Relaxed point defects in Pb2O3 (R-3)

Each is one defect in a periodic cell, named by the atoms that it adds and removes. Nearby atoms may have rearranged, and its site needn't be the most stable one. Unless it was free, the lattice is the bulk crystal's, which may come from another functional.

One interstitial H atom (HO36Pb24, charge +1), relaxed in r2SCAN+rVV10:
61
Lattice="-2.8561 -8.2448 5.9827 -8.5683 1.649 5.9827 -8.5683 -1.649 -5.9827" pbc="T T T"
Pb -8.596 -1.777 -3.817
Pb -8.584 -4.992 -2.256
O -7.612 -3.107 -1.264
O -4.603 -1.806 -1.301
O -10.635 -5.003 -1.186
O -13.305 -3.16 -1.206
O -10.37 -1.752 -1.204
Pb -5.732 -3.291 -0.169
Pb -11.451 -3.32 -0.103
Pb -11.434 -6.606 0.114
Pb -14.3 -1.682 0.09
Pb -8.61 -1.695 0.069
Pb -2.875 -1.668 0.053
O -6.706 -1.726 1.038
O -3.973 -3.183 1.147
O -9.302 0.023 1.148
O -12.496 -8.147 1.233
O -9.578 -6.794 1.232
O -12.217 -4.913 1.214
O -6.58 -4.855 1.15
O -15.378 -3.211 1.19
O -9.677 -3.181 1.206
O -1.03 -1.889 1.182
O -12.426 -1.824 1.184
O -15.078 0.006 1.208
O -3.64 0.015 1.194
Pb -14.298 -4.962 2.244
Pb -11.375 -0.054 2.221
Pb -5.708 -0.033 2.236
Pb -8.604 -4.936 2.256
Pb -8.399 -8.238 3.591
Pb -14.344 -8.226 3.743
Pb -11.47 -3.314 3.721
Pb -5.714 -3.335 3.723
H -11.246 -7.98 3.858
O -10.69 -8.149 4.64
O -7.787 -3.376 4.746
O -10.441 -1.504 4.747
O -16.384 -8.308 4.787
O -4.919 -8.293 4.79
O -19.027 -6.447 4.804
O -7.544 -6.445 4.758
O -16.086 -5.11 4.791
O -10.395 -5.064 4.815
O -4.645 -5.066 4.806
O -13.548 -3.373 4.762
O -7.52 -0.125 4.794
O -13.299 -6.455 4.871
Pb -17.168 -6.625 5.898
Pb -5.706 -6.61 5.909
Pb -8.581 -1.693 5.853
Pb -11.472 -6.485 6.02
Pb -8.562 -4.974 6.05
Pb -14.348 -4.932 6.107
O -15.401 -6.485 7.246
O -9.636 -6.511 7.161
O -6.725 -5.14 7.188
O -9.361 -3.288 7.155
O -12.506 -5.046 7.271
Pb -11.418 -3.236 8.237
Pb -11.432 -6.595 9.73

One interstitial H atom (HO36Pb24, charge -1), loosely relaxed in r2SCAN+rVV10:
61
Lattice="-2.8561 -8.2448 5.9827 -8.5683 1.649 5.9827 -8.5683 -1.649 -5.9827" pbc="T T T"
Pb -8.648 -1.766 -3.712
Pb -8.501 -4.999 -2.184
O -13.307 -3.108 -1.294
O -10.486 -1.75 -1.255
O -10.588 -5 -1.149
O -7.539 -3.288 -1.145
O -4.684 -1.788 -1.125
Pb -11.461 -3.3 -0.133
Pb -5.735 -3.32 -0.001
Pb -11.437 -6.639 0.069
Pb -14.32 -1.69 0.057
Pb -2.857 -1.722 0.061
Pb -8.56 -1.584 0.21
O -12.327 -4.961 1.11
O -15.363 -3.299 1.071
O -0.982 -1.904 1.101
O -12.493 -8.215 1.172
O -3.86 -3.258 1.204
O -12.504 -1.891 1.194
O -15.127 -0.035 1.233
O -3.571 0.001 1.16
O -9.675 -6.85 1.349
O -9.782 -3.175 1.275
O -6.517 -4.893 1.369
O -9.425 0.361 1.529
O -6.447 -1.971 1.567
Pb -14.35 -5.031 2.158
Pb -8.676 -4.903 2.276
Pb -11.484 -0.062 2.33
Pb -5.604 -0.01 2.287
H -11.048 -7.168 3.452
Pb -8.51 -8.296 3.614
Pb -5.695 -3.346 3.617
Pb -11.572 -3.328 3.698
Pb -14.319 -8.223 3.778
O -10.899 -7.806 4.177
O -7.532 -6.484 4.638
O -7.853 -3.395 4.568
O -4.959 -8.401 4.664
O -4.537 -5.252 4.673
O -10.476 -1.546 4.69
O -7.513 -0.163 4.705
O -18.918 -6.4 4.796
O -10.459 -5.047 4.765
O -16.329 -8.266 4.886
O -13.543 -3.38 4.898
O -13.402 -6.462 4.995
O -16.098 -5.047 4.975
Pb -5.677 -6.674 5.802
Pb -8.581 -1.729 5.762
Pb -8.572 -5.017 5.903
Pb -17.168 -6.62 5.997
Pb -11.506 -6.544 5.992
Pb -14.325 -4.925 6.251
O -9.582 -6.629 6.968
O -6.699 -5.12 6.984
O -9.302 -3.352 7.052
O -12.398 -4.984 7.27
O -15.451 -6.433 7.402
Pb -11.281 -3.26 8.275
Pb -11.432 -6.604 9.641

One interstitial H atom (HO36Pb24, atomic moments summing to 0.9 μB), loosely relaxed in r2SCAN+rVV10:
61
Lattice="-2.8561 -8.2448 5.9827 -8.5683 1.649 5.9827 -8.5683 -1.649 -5.9827" pbc="T T T"
Pb -8.708 -1.625 -3.605
Pb -8.529 -4.954 -2.312
O -10.294 -1.803 -1.363
O -10.616 -5.03 -1.271
O -13.279 -3.223 -1.276
O -7.514 -3.057 -1.333
O -4.649 -1.726 -1.229
Pb -11.379 -3.323 -0.203
Pb -5.712 -3.276 -0.123
Pb -14.238 -1.743 0.019
Pb -8.546 -1.626 0.006
Pb -11.435 -6.591 0.084
Pb -2.894 -1.615 0.117
O -6.547 -4.894 1.116
O -9.602 -3.177 1.076
O -12.35 -1.801 1.059
O -6.728 -1.803 1.15
O -9.373 0.036 1.1
O -12.544 -8.073 1.235
O -9.593 -6.71 1.21
O -12.157 -4.865 1.156
O -15.305 -3.222 1.205
O -3.978 -3.135 1.21
O -1.06 -1.806 1.294
O -3.668 0.075 1.252
O -14.91 -0.342 1.667
Pb -8.598 -4.91 2.197
Pb -11.397 -0.002 2.185
Pb -14.195 -4.953 2.279
Pb -5.748 -0.005 2.259
H -14.608 -0.84 2.452
Pb -14.315 -8.205 3.696
Pb -8.524 -8.13 3.722
Pb -5.805 -3.342 3.718
Pb -11.377 -3.241 3.745
O -16.387 -8.426 4.688
O -10.615 -8.241 4.72
O -19.156 -6.411 4.68
O -13.249 -6.393 4.734
O -15.967 -5.05 4.665
O -4.968 -8.251 4.823
O -7.58 -6.355 4.832
O -10.344 -4.995 4.82
O -4.692 -5.018 4.818
O -13.446 -3.306 4.763
O -7.817 -3.284 4.864
O -10.43 -1.463 4.862
O -7.551 -0.028 4.927
Pb -17.124 -6.569 5.784
Pb -11.412 -6.566 5.865
Pb -5.737 -6.558 5.933
Pb -14.254 -4.929 6.045
Pb -8.591 -1.613 5.99
Pb -8.581 -4.898 6.146
O -15.268 -6.484 7.153
O -9.654 -6.47 7.189
O -12.411 -5.102 7.177
O -6.727 -5.104 7.27
O -9.354 -3.225 7.302
Pb -11.466 -3.273 8.285
Pb -11.507 -6.608 9.705
